Relaxed structures from a DFT study of the etch step *TiF + HF(g) → *TiF-F + H (on 1 O) (HF splitting its H-F bond; once the site has reacted with 1 HF) on bare tetragonal SrTiO3(001), TiO2-ended

They can include metastable forms and reference structures, such as a clean host or a free molecule. Learned potentials proposed many of the starting structures, and made any amorphous part.

A slab (F2H2O64Sr16Ti24), relaxed in r2SCAN+rVV10 with the first 40 atoms held:
108
Lattice="11.0046 0 0 0 11.0046 0 0 0 25" pbc="T T F"
O 1.368 1.44 6.019
O 4.113 1.425 6.011
O 6.871 1.44 6.019
O 9.615 1.425 6.011
O 1.376 4.192 6.007
O 4.133 4.176 6
O 6.878 4.192 6.007
O 9.636 4.176 6
O 1.368 6.943 6.019
O 4.113 6.928 6.011
O 6.871 6.943 6.019
O 9.615 6.928 6.011
O 1.376 9.694 6.007
O 4.133 9.679 6
O 6.878 9.694 6.007
O 9.636 9.679 6
Ti 2.747 2.672 6.094
Ti 8.249 2.672 6.094
Ti 5.495 5.42 6.092
Ti 10.997 5.42 6.092
Ti 2.747 8.175 6.094
Ti 8.249 8.175 6.094
Ti 5.495 10.922 6.092
Ti 10.997 10.922 6.092
Sr -0.001 2.709 7.84
Sr 5.502 2.709 7.84
Sr 2.739 5.46 7.839
Sr 8.241 5.46 7.839
Sr -0.001 8.211 7.84
Sr 5.502 8.211 7.84
Sr 2.739 10.963 7.839
Sr 8.241 10.963 7.839
O 5.492 0.015 7.94
O 10.994 0.015 7.94
O 2.755 2.787 7.94
O 8.258 2.787 7.94
O 5.492 5.518 7.94
O 10.994 5.518 7.94
O 2.755 8.29 7.94
O 8.258 8.29 7.94
O 1.501 1.242 9.843
O 7.032 1.269 9.855
O 4.29 1.517 9.914
O 9.767 1.535 9.918
Ti 8.245 2.672 9.898
O 1.215 4.027 9.907
O 6.747 4.045 9.925
O 3.987 4.3 9.925
O 9.485 4.293 9.887
Ti 5.46 5.408 9.893
Ti 10.978 5.415 9.889
O 1.492 6.777 9.907
O 6.995 6.802 9.899
O 4.257 7.04 9.857
O 9.744 7.035 9.892
Ti 2.744 8.153 9.893
Ti 8.244 8.199 9.873
O 1.258 9.531 9.903
O 6.78 9.552 9.927
O 4.027 9.785 9.932
Ti 0.017 10.965 9.883
Ti 5.459 10.982 9.886
Ti 2.741 2.69 9.995
O 9.528 9.781 9.956
O 2.703 2.708 11.789
O 8.278 2.747 11.839
Sr 8.204 5.449 11.845
Sr 5.462 8.24 11.82
O 2.777 8.262 11.829
Sr 2.744 0.02 11.917
O 5.529 0.047 11.887
Sr 8.235 0.017 11.87
O 0.09 0.073 11.885
O 10.96 5.515 11.873
O 5.484 5.563 11.875
Sr 0.011 8.238 11.857
O 8.258 8.228 11.871
Sr 0.073 2.732 12.011
Sr 2.712 5.336 12.103
Sr 5.28 2.727 12.196
Ti 8.15 2.757 13.671
O 6.94 4.165 13.705
Ti 10.843 5.537 13.711
Ti 5.532 5.67 13.71
O 1.369 6.927 13.702
Ti 2.662 8.243 13.668
Ti 8.263 8.237 13.679
O 4.232 9.574 13.719
Ti 5.562 10.83 13.709
Ti 10.886 10.969 13.708
O 9.651 1.344 13.752
O 6.885 1.417 13.79
O 9.665 4.126 13.792
O 4.141 6.879 13.802
O 6.893 6.941 13.848
O 9.684 9.589 13.758
O 1.465 9.661 13.756
O 6.983 9.661 13.833
O 9.598 6.902 13.884
O 4.291 4.212 13.984
O 1.331 4.324 14.032
O 4.165 1.184 14.086
O 1.306 1.28 14.215
H 1.216 3.495 14.513
H 3.541 4.157 14.591
Ti 2.783 1.286 15.204
F 2.814 2.862 16.068
F 2.82 10.96 16.391

A slab (F2H2O64Sr16Ti24), relaxed in r2SCAN+rVV10 with the first 40 atoms held:
108
Lattice="11.0046 0 0 0 11.0046 0 0 0 25" pbc="T T F"
O 1.368 1.44 6.019
O 4.113 1.425 6.011
O 6.871 1.44 6.019
O 9.615 1.425 6.011
O 1.376 4.192 6.007
O 4.133 4.176 6
O 6.878 4.192 6.007
O 9.636 4.176 6
O 1.368 6.943 6.019
O 4.113 6.928 6.011
O 6.871 6.943 6.019
O 9.615 6.928 6.011
O 1.376 9.694 6.007
O 4.133 9.679 6
O 6.878 9.694 6.007
O 9.636 9.679 6
Ti 2.747 2.672 6.094
Ti 8.249 2.672 6.094
Ti 5.495 5.42 6.092
Ti 10.997 5.42 6.092
Ti 2.747 8.175 6.094
Ti 8.249 8.175 6.094
Ti 5.495 10.922 6.092
Ti 10.997 10.922 6.092
Sr -0.001 2.709 7.84
Sr 5.502 2.709 7.84
Sr 2.739 5.46 7.839
Sr 8.241 5.46 7.839
Sr -0.001 8.211 7.84
Sr 5.502 8.211 7.84
Sr 2.739 10.963 7.839
Sr 8.241 10.963 7.839
O 5.492 0.015 7.94
O 10.994 0.015 7.94
O 2.755 2.787 7.94
O 8.258 2.787 7.94
O 5.492 5.518 7.94
O 10.994 5.518 7.94
O 2.755 8.29 7.94
O 8.258 8.29 7.94
O 1.495 1.229 9.901
O 7.012 1.298 9.898
O 4.29 1.529 9.858
O 9.762 1.532 9.924
Ti 8.279 2.677 9.894
O 1.212 4.008 9.913
O 6.738 4.055 9.929
O 3.991 4.307 9.912
O 9.48 4.302 9.862
Ti 5.458 5.428 9.884
Ti 10.997 5.4 9.894
O 1.493 6.768 9.917
O 6.989 6.814 9.92
O 9.74 7.036 9.906
O 4.261 7.054 9.861
Ti 2.742 8.154 9.902
Ti 8.263 8.204 9.873
O 1.232 9.506 9.883
O 6.757 9.563 9.947
O 4 9.795 9.93
O 9.499 9.786 9.9
Ti 0.023 10.942 9.889
Ti 5.442 10.964 9.884
Ti 2.749 2.681 9.993
O 2.798 2.716 11.785
O 8.277 2.788 11.835
Sr 8.226 5.463 11.838
Sr 5.458 8.248 11.848
O 2.771 8.278 11.839
Sr 8.227 0.02 11.851
O 5.455 0.087 11.891
Sr 5.435 2.744 11.921
O 5.464 5.532 11.88
O 10.954 5.481 11.872
Sr 0.017 8.219 11.868
O 8.293 8.275 11.871
O 0.009 10.961 11.878
Sr 2.73 0.068 12.031
Sr 0.125 2.711 12.085
Sr 2.742 5.285 12.176
O 9.616 1.311 13.716
O 6.876 1.439 13.749
Ti 8.159 2.766 13.67
O 6.963 4.188 13.719
Ti 10.844 5.513 13.71
Ti 5.567 5.656 13.707
O 1.359 6.91 13.701
Ti 2.65 8.233 13.674
Ti 8.277 8.257 13.678
O 4.202 9.613 13.747
Ti 5.548 10.865 13.713
Ti 10.859 10.948 13.714
O 9.665 4.103 13.814
O 4.13 6.832 13.808
O 6.877 6.947 13.807
O 9.574 6.867 13.839
O 1.436 9.621 13.794
O 6.951 9.671 13.784
O 9.662 9.548 13.883
O 1.237 1.286 14.017
O 1.311 4.277 13.975
O 4.364 4.114 14.06
O 4.249 1.27 14.238
H 2.036 1.144 14.538
H 1.351 3.499 14.546
Ti 4.247 2.762 15.209
F 2.676 2.807 16.079
F 5.585 2.81 16.387
